Relaxed structures: I4/mmm TiAl3(001) on R3c BiFeO3(11-20)

6 cells of TiAl3(001) on 2 of BiFeO3(11-20), with [100] along [2-201]; the film is strained by +3.3% and −2.4% in the plane and +0.2% along its normal. The learned potential PET-MAD placed the film on the substrate, for up to three pairs of terminations. DFT then relaxed up to 6 Å on each side of the interface, with the rest of the substrate held and the rest of the film rigid, and the same atoms of each slab alone.

The interface (54 Al, 28 Bi, 28 Fe, 84 O and 18 Ti atoms), relaxed in r2SCAN+rVV10:
212
Lattice="0.056 7.88 0 -11.1723 0 0 0 0 44.8" pbc="T T F"
O -9.65 2.334 6.771
O -4.064 2.334 6.771
O -7.507 6.381 6.929
O -1.921 6.381 6.929
O -10.637 4.787 7.246
O -5.051 4.787 7.246
Bi -8.717 4.112 7.618
Bi -3.131 4.112 7.618
Fe -5.915 6.23 7.832
Fe -0.329 6.23 7.832
Bi -8.552 0.006 8.06
Bi -2.966 0.006 8.06
O -10.904 0.144 8.051
O -5.317 0.144 8.051
Fe -10.876 2.053 8.058
Fe -5.29 2.053 8.058
O -6.657 2.692 9.096
O -1.071 2.692 9.096
O -9.158 6.145 9.195
O -3.572 6.145 9.195
O -9.51 2.656 9.421
O -3.924 2.656 9.421
O -6.375 6.052 9.66
O -0.789 6.052 9.66
O -7.8 0.372 10.297
O -2.214 0.372 10.297
Fe -8.06 2.246 10.648
Fe -2.474 2.246 10.648
Bi -11.107 3.957 10.676
Bi -5.521 3.957 10.676
Fe -8.057 6.069 10.703
Fe -2.471 6.069 10.703
Bi -11.111 7.845 10.715
Bi -5.524 7.845 10.715
O -7.8 4.194 11.065
O -2.214 4.194 11.065
O -6.263 2.113 11.796
O -0.676 2.113 11.796
O -9.415 6.564 11.997
O -3.829 6.564 11.997
O -6.623 6.59 12.179
O -1.037 6.59 12.179
O -9.062 2.106 12.326
O -3.476 2.106 12.326
O -10.563 4.245 13.066
O -4.977 4.245 13.066
Bi -8.34 0.027 13.45
Bi -2.754 0.027 13.45
Fe -10.839 2.194 13.45
Fe -5.253 2.194 13.45
Bi -8.312 3.967 13.45
Bi -2.726 3.967 13.45
Fe -10.811 6.134 13.45
Fe -5.225 6.134 13.45
O -10.591 0.304 13.834
O -5.005 0.304 13.834
O -9.034 6.046 14.574
O -3.448 6.046 14.574
O -6.651 2.65 14.721
O -1.065 2.65 14.721
O -9.444 2.65 14.958
O -3.858 2.65 14.958
O -6.242 6.046 15.105
O -0.655 6.046 15.105
O -7.798 0.304 15.845
O -2.212 0.304 15.845
Bi -11.133 0.027 16.229
Bi -5.547 0.027 16.229
Fe -8.046 2.194 16.229
Fe -2.46 2.194 16.229
Bi -11.105 3.967 16.229
Bi -5.519 3.967 16.229
Fe -8.018 6.134 16.229
Fe -2.432 6.134 16.229
O -7.77 4.245 16.613
O -2.184 4.245 16.613
O -6.269 2.106 17.354
O -0.683 2.106 17.354
O -9.416 6.59 17.5
O -3.83 6.59 17.5
O -6.623 6.59 17.737
O -1.037 6.59 17.737
O -9.062 2.106 17.884
O -3.476 2.106 17.884
O -10.563 4.245 18.624
O -4.977 4.245 18.624
Bi -8.34 0.027 19.008
Bi -2.754 0.027 19.008
Fe -10.839 2.194 19.008
Fe -5.253 2.194 19.008
Bi -8.312 3.967 19.008
Bi -2.726 3.967 19.008
Fe -10.811 6.134 19.008
Fe -5.225 6.134 19.008
O -10.591 0.304 19.392
O -5.005 0.304 19.392
O -9.034 6.046 20.133
O -3.448 6.046 20.133
O -1.031 2.673 20.329
O -6.525 2.523 20.467
O -9.41 2.669 20.473
O -3.825 2.695 20.454
O -6.228 5.996 20.688
O -0.647 5.99 20.688
O -7.821 0.275 21.357
O -2.267 0.287 21.394
Bi -5.543 4.099 21.683
Bi -0.049 4.121 21.732
Bi -11.152 0.136 21.849
Bi -5.634 0.201 21.759
Fe -2.533 2.272 21.812
Fe -8.051 6.077 21.783
Fe -8.164 2.265 21.875
Fe -2.495 6.189 21.883
O -7.726 4.2 22.085
O -2.177 4.285 22.175
O -0.95 1.906 23.032
O -9.41 6.609 23.083
O -9.46 1.671 23.234
O -3.877 1.88 23.168
O -6.687 1.669 23.285
O -6.603 6.712 23.309
O -3.796 6.693 23.328
O -0.954 6.771 23.4
O -5.45 4.135 24.146
Bi -8.234 0.107 24.247
O -10.634 4.212 24.255
Bi -2.596 0.502 24.403
Fe -5.332 2.341 24.444
Fe -5.173 5.909 24.373
Fe -10.86 2.385 24.475
Fe -10.914 6.051 24.743
Bi -8.324 4.358 25.151
Bi -2.261 4.528 25.337
O -1.407 2.363 25.577
O -4.261 1.412 25.731
O -10.123 1.588 26.2
O -6.474 2.58 26.409
O -2.826 6.873 26.447
Al -10.194 7.793 26.858
O -8.279 0.1 27.001
Ti -8.371 2.197 27.281
Ti -0.758 2.155 27.351
Al -6.341 4.154 27.39
Ti -0.969 6.049 27.445
Ti -4.413 6.111 27.427
Ti -4.726 1.99 27.45
Ti -8.265 5.934 27.469
Al -6.544 0.018 27.748
Al -10.197 4.19 27.667
Al -2.68 0.205 27.808
Al -2.804 3.998 27.994
Al -0.751 0.145 29.61
Al -8.237 4.082 29.616
Al -10.126 6.058 29.618
Al -4.583 0.119 29.714
Al -10.115 2.124 29.652
Al -6.49 2.055 29.695
Al -2.706 2.079 29.728
Al -4.683 4.047 29.728
Al -0.81 4.088 29.725
Al -6.42 6.045 29.668
Al -2.681 6.06 29.718
Al -8.37 0.1 29.805
Ti -10.184 0.126 31.782
Ti -6.457 0.126 31.795
Ti -2.712 0.142 31.778
Al -8.305 2.099 31.824
Al -4.591 2.097 31.83
Al -0.832 2.104 31.815
Ti -10.139 4.064 31.772
Ti -6.441 4.075 31.787
Ti -2.701 4.067 31.778
Al -8.283 6.035 31.835
Al -4.548 6.044 31.829
Al -0.811 6.041 31.817
Al -8.318 0.129 33.91
Al -4.593 0.129 33.91
Al -0.869 0.129 33.91
Al -10.163 2.1 33.934
Al -6.439 2.1 33.934
Al -2.715 2.1 33.934
Al -8.29 4.069 33.91
Al -4.566 4.069 33.91
Al -0.841 4.069 33.91
Al -10.135 6.04 33.934
Al -6.411 6.04 33.934
Al -2.687 6.04 33.934
Al -10.176 0.129 36.008
Al -6.452 0.129 36.008
Al -2.728 0.129 36.008
Al -10.148 4.069 36.008
Al -6.424 4.069 36.008
Al -2.7 4.069 36.008
Ti -8.299 2.097 36.072
Ti -4.575 2.097 36.072
Ti -0.851 2.097 36.072
Ti -8.271 6.037 36.072
Ti -4.547 6.037 36.072
Ti -0.823 6.037 36.072
Al -8.315 0.13 38.11
Al -4.591 0.13 38.11
Al -0.867 0.13 38.11
Al -10.165 2.101 38.112
Al -6.44 2.101 38.112
Al -2.716 2.101 38.112
Al -8.287 4.07 38.11
Al -4.563 4.07 38.11
Al -0.839 4.07 38.11
Al -10.136 6.042 38.112
Al -6.412 6.042 38.112
Al -2.688 6.042 38.112

The strained slab of I4/mmm TiAl3(001) alone (54 Al and 18 Ti atoms), relaxed in r2SCAN+rVV10:
72
Lattice="0.056 7.88 0 -11.1723 0 0 0 0 24" pbc="T T F"
Al -10.164 0.158 6.682
Al -6.44 0.158 6.682
Al -2.716 0.158 6.682
Al -10.136 4.098 6.682
Al -6.412 4.098 6.682
Al -2.688 4.098 6.682
Ti -8.288 2.128 6.757
Ti -4.564 2.128 6.757
Ti -0.84 2.128 6.757
Ti -8.26 6.068 6.757
Ti -4.536 6.068 6.757
Ti -0.812 6.068 6.757
Al -10.15 2.128 8.842
Al -6.426 2.128 8.842
Al -2.702 2.128 8.842
Al -10.122 6.068 8.842
Al -6.398 6.068 8.842
Al -2.674 6.068 8.842
Al -8.302 0.158 8.855
Al -4.578 0.158 8.855
Al -0.854 0.158 8.855
Al -8.274 4.098 8.855
Al -4.55 4.098 8.855
Al -0.826 4.098 8.855
Ti -10.164 0.158 11.012
Ti -6.44 0.158 11.012
Ti -2.716 0.158 11.012
Al -8.288 2.128 10.972
Al -4.564 2.128 10.972
Al -0.84 2.128 10.972
Ti -10.136 4.098 11.012
Ti -6.412 4.098 11.012
Ti -2.688 4.098 11.012
Al -8.26 6.068 10.972
Al -4.536 6.068 10.972
Al -0.812 6.068 10.972
Al -8.304 0.158 13.115
Al -4.58 0.158 13.115
Al -0.856 0.158 13.115
Al -10.15 2.129 13.139
Al -6.426 2.129 13.139
Al -2.701 2.129 13.139
Al -8.276 4.098 13.115
Al -4.552 4.098 13.115
Al -0.828 4.098 13.115
Al -10.122 6.069 13.139
Al -6.397 6.069 13.139
Al -2.673 6.069 13.139
Al -10.163 0.158 15.213
Al -6.439 0.158 15.213
Al -2.715 0.158 15.213
Al -10.135 4.098 15.213
Al -6.411 4.098 15.213
Al -2.687 4.098 15.213
Ti -8.285 2.126 15.276
Ti -4.561 2.126 15.276
Ti -0.837 2.126 15.276
Ti -8.257 6.066 15.276
Ti -4.533 6.066 15.276
Ti -0.809 6.066 15.276
Al -8.301 0.159 17.315
Al -4.577 0.159 17.315
Al -0.853 0.159 17.315
Al -10.151 2.131 17.317
Al -6.427 2.131 17.317
Al -2.703 2.131 17.317
Al -8.273 4.099 17.315
Al -4.549 4.099 17.315
Al -0.825 4.099 17.315
Al -10.123 6.071 17.317
Al -6.399 6.071 17.317
Al -2.675 6.071 17.317

The interface (54 Al, 28 Bi, 28 Fe, 84 O and 18 Ti atoms), relaxed in r2SCAN+rVV10:
212
Lattice="0.056 7.88 0 -11.1723 0 0 0 0 44.8" pbc="T T F"
O -6.26 6.392 6.708
O -0.674 6.392 6.708
O -7.109 2.025 6.877
O -1.523 2.025 6.877
O -10.491 3.94 7.351
O -4.905 3.94 7.351
Bi -7.514 0.005 7.591
Bi -1.927 0.005 7.591
Bi -8.274 3.822 7.823
Bi -2.688 3.822 7.823
Fe -11.129 2.312 8.02
Fe -5.543 2.312 8.02
Fe -10.809 5.732 8.023
Fe -5.223 5.732 8.023
O -11.122 0.487 8.363
O -5.535 0.487 8.363
O -9.167 5.811 8.954
O -3.581 5.811 8.954
O -9.371 2.571 9.239
O -3.785 2.571 9.239
O -6.749 2.894 9.354
O -1.163 2.894 9.354
O -6.351 5.988 9.568
O -0.765 5.988 9.568
O -7.795 0.286 10.249
O -2.209 0.286 10.249
Fe -8.106 2.179 10.647
Fe -2.519 2.179 10.647
Fe -8.124 6.154 10.582
Fe -2.538 6.154 10.582
Bi -5.597 0.065 10.69
Bi -0.011 0.065 10.69
Bi -5.608 4.093 10.823
Bi -0.022 4.093 10.823
O -7.819 4.306 11.149
O -2.233 4.306 11.149
O -6.301 2.115 11.832
O -0.715 2.115 11.832
O -9.414 6.572 11.948
O -3.828 6.572 11.948
O -6.623 6.59 12.175
O -1.037 6.59 12.175
O -9.062 2.106 12.322
O -3.476 2.106 12.322
O -10.563 4.245 13.062
O -4.977 4.245 13.062
Bi -8.34 0.027 13.446
Bi -2.754 0.027 13.446
Fe -10.839 2.194 13.446
Fe -5.253 2.194 13.446
Bi -8.312 3.967 13.446
Bi -2.726 3.967 13.446
Fe -10.811 6.134 13.446
Fe -5.225 6.134 13.446
O -10.591 0.304 13.83
O -5.005 0.304 13.83
O -9.034 6.046 14.57
O -3.448 6.046 14.57
O -6.651 2.65 14.717
O -1.065 2.65 14.717
O -9.444 2.65 14.954
O -3.858 2.65 14.954
O -6.242 6.046 15.101
O -0.655 6.046 15.101
O -7.798 0.304 15.841
O -2.212 0.304 15.841
Bi -11.133 0.027 16.225
Bi -5.547 0.027 16.225
Fe -8.046 2.194 16.225
Fe -2.46 2.194 16.225
Bi -11.105 3.967 16.225
Bi -5.519 3.967 16.225
Fe -8.018 6.134 16.225
Fe -2.432 6.134 16.225
O -7.77 4.245 16.609
O -2.184 4.245 16.609
O -6.269 2.106 17.349
O -0.683 2.106 17.349
O -9.416 6.59 17.496
O -3.83 6.59 17.496
O -6.623 6.59 17.733
O -1.037 6.59 17.733
O -9.062 2.106 17.88
O -3.476 2.106 17.88
O -10.563 4.245 18.62
O -4.977 4.245 18.62
Bi -8.34 0.027 19.004
Bi -2.754 0.027 19.004
Fe -10.839 2.194 19.004
Fe -5.253 2.194 19.004
Bi -8.312 3.967 19.004
Bi -2.726 3.967 19.004
Fe -10.811 6.134 19.004
Fe -5.225 6.134 19.004
O -10.591 0.304 19.388
O -5.005 0.304 19.388
O -9.034 6.046 20.128
O -3.448 6.046 20.128
O -6.574 2.555 20.362
O -9.392 2.663 20.415
O -0.945 2.514 20.451
O -3.81 2.67 20.451
O -6.243 6.024 20.652
O -0.646 6.049 20.678
O -7.826 0.283 21.361
O -2.274 0.301 21.361
Bi -5.571 4.117 21.637
Bi -5.628 0.196 21.747
Bi -0.082 0.237 21.733
Bi -11.136 4.151 21.681
Fe -8.123 2.29 21.795
Fe -2.53 2.327 21.848
Fe -8.047 6.106 21.815
Fe -2.482 6.147 21.844
O -7.729 4.228 22.058
O -2.133 4.261 22.091
O -9.48 1.831 23.081
O -6.574 1.831 23.12
O -9.389 6.552 23.136
O -1.1 1.788 23.248
O -3.813 1.854 23.208
O -3.818 6.738 23.234
O -6.583 6.683 23.266
O -1.066 6.76 23.327
O -10.941 4.219 24.011
O -5.223 4.208 24.003
Bi -8.285 0.334 24.278
Bi -2.617 0.363 24.367
Fe -10.859 2.355 24.443
Fe -5.24 2.401 24.375
Fe -5.205 5.996 24.358
Fe -10.771 6.05 24.35
O -10.458 0.366 25.087
Bi -8.185 3.41 25.458
O -4.832 0.98 25.568
Bi -2.37 4.981 25.664
O -5.59 6.23 26.219
O -0.424 2.524 26.294
O -10.235 6.035 26.338
O -4.923 3.354 26.785
Al -10.197 7.795 26.808
Al -4.915 1.239 27.314
Al -6.762 6.96 27.401
Al -8.2 1.286 27.508
Al -1.149 1.337 27.477
Al -10.297 3.028 27.494
Al -4.824 5.163 27.451
Al -8.805 5.255 27.452
Al -0.43 5.448 27.477
Al -2.679 7.138 27.515
Al -3.155 3.179 27.615
Al -6.581 3.313 27.706
Ti -10.308 1.19 29.447
Ti -2.958 1.219 29.416
Ti -2.814 5.175 29.41
Ti -6.567 1.151 29.52
Al -4.712 7.081 29.511
Al -1.024 3.131 29.617
Ti -10.313 5.013 29.647
Ti -6.657 5.187 29.562
Al -8.506 7.096 29.584
Al -0.911 7.124 29.57
Al -8.445 3.127 29.681
Al -4.764 3.222 29.774
Al -8.48 1.182 31.671
Al -4.754 1.183 31.668
Al -1.035 1.193 31.657
Al -10.337 3.147 31.701
Al -6.619 3.169 31.727
Al -2.863 3.172 31.702
Al -8.456 5.136 31.706
Al -1.008 5.142 31.671
Al -4.722 5.169 31.684
Al -10.306 7.107 31.684
Al -6.579 7.108 31.668
Al -2.849 7.108 31.653
Ti -8.468 3.166 33.788
Ti -4.744 3.166 33.788
Ti -1.02 3.166 33.788
Ti -8.44 7.106 33.788
Ti -4.716 7.106 33.788
Ti -0.992 7.106 33.788
Al -10.345 1.197 33.852
Al -6.621 1.197 33.852
Al -2.897 1.197 33.852
Al -10.317 5.137 33.852
Al -6.593 5.137 33.852
Al -2.869 5.137 33.852
Al -8.484 1.197 35.999
Al -4.76 1.197 35.999
Al -1.036 1.197 35.999
Al -10.332 3.165 35.983
Al -6.608 3.165 35.983
Al -2.884 3.165 35.983
Al -8.457 5.137 35.999
Al -4.732 5.137 35.999
Al -1.008 5.137 35.999
Al -10.304 7.105 35.983
Al -6.58 7.105 35.983
Al -2.856 7.105 35.983
Ti -10.348 1.191 38.035
Ti -6.624 1.191 38.035
Ti -2.9 1.191 38.035
Ti -10.32 5.131 38.035
Ti -6.596 5.131 38.035
Ti -2.872 5.131 38.035
Al -8.471 3.161 38.143
Al -4.747 3.161 38.143
Al -1.023 3.161 38.143
Al -8.443 7.101 38.143
Al -4.719 7.101 38.143
Al -0.995 7.101 38.143

The strained slab of I4/mmm TiAl3(001) alone (54 Al and 18 Ti atoms), relaxed in r2SCAN+rVV10:
72
Lattice="0.056 7.88 0 -11.1723 0 0 0 0 24" pbc="T T F"
Al -8.479 1.209 6.701
Al -4.755 1.209 6.701
Al -1.03 1.209 6.701
Al -10.326 3.178 6.699
Al -6.602 3.178 6.699
Al -2.878 3.178 6.699
Al -8.451 5.149 6.701
Al -4.727 5.149 6.701
Al -1.002 5.149 6.701
Al -10.298 7.118 6.699
Al -6.574 7.118 6.699
Al -2.85 7.118 6.699
Ti -10.34 1.209 8.696
Ti -6.616 1.209 8.696
Ti -2.892 1.209 8.696
Ti -10.312 5.149 8.696
Ti -6.588 5.149 8.696
Ti -2.864 5.149 8.696
Al -8.464 3.179 8.801
Al -4.74 3.179 8.801
Al -1.016 3.179 8.801
Al -8.436 7.119 8.801
Al -4.712 7.119 8.801
Al -0.988 7.119 8.801
Al -8.478 1.209 10.846
Al -4.754 1.209 10.846
Al -1.03 1.209 10.846
Al -8.45 5.149 10.846
Al -4.726 5.149 10.846
Al -1.002 5.149 10.846
Al -10.325 3.179 10.867
Al -6.601 3.179 10.867
Al -2.877 3.179 10.867
Al -10.297 7.119 10.867
Al -6.573 7.119 10.867
Al -2.849 7.119 10.867
Al -10.339 1.209 13.028
Al -6.615 1.209 13.028
Al -2.891 1.209 13.028
Ti -8.462 3.179 12.965
Ti -4.738 3.179 12.965
Ti -1.014 3.179 12.965
Al -10.311 5.149 13.028
Al -6.587 5.149 13.028
Al -2.863 5.149 13.028
Ti -8.434 7.119 12.965
Ti -4.71 7.119 12.965
Ti -0.986 7.119 12.965
Al -8.478 1.209 15.176
Al -4.754 1.209 15.176
Al -1.03 1.209 15.176
Al -10.326 3.178 15.159
Al -6.602 3.178 15.159
Al -2.878 3.178 15.159
Al -8.45 5.149 15.176
Al -4.726 5.149 15.176
Al -1.002 5.149 15.176
Al -10.298 7.118 15.159
Al -6.574 7.118 15.159
Al -2.85 7.118 15.159
Ti -10.341 1.204 17.212
Ti -6.617 1.204 17.212
Ti -2.893 1.204 17.212
Ti -10.313 5.144 17.212
Ti -6.589 5.144 17.212
Ti -2.865 5.144 17.212
Al -8.465 3.174 17.32
Al -4.741 3.174 17.32
Al -1.016 3.174 17.32
Al -8.437 7.114 17.32
Al -4.713 7.114 17.32
Al -0.989 7.114 17.32
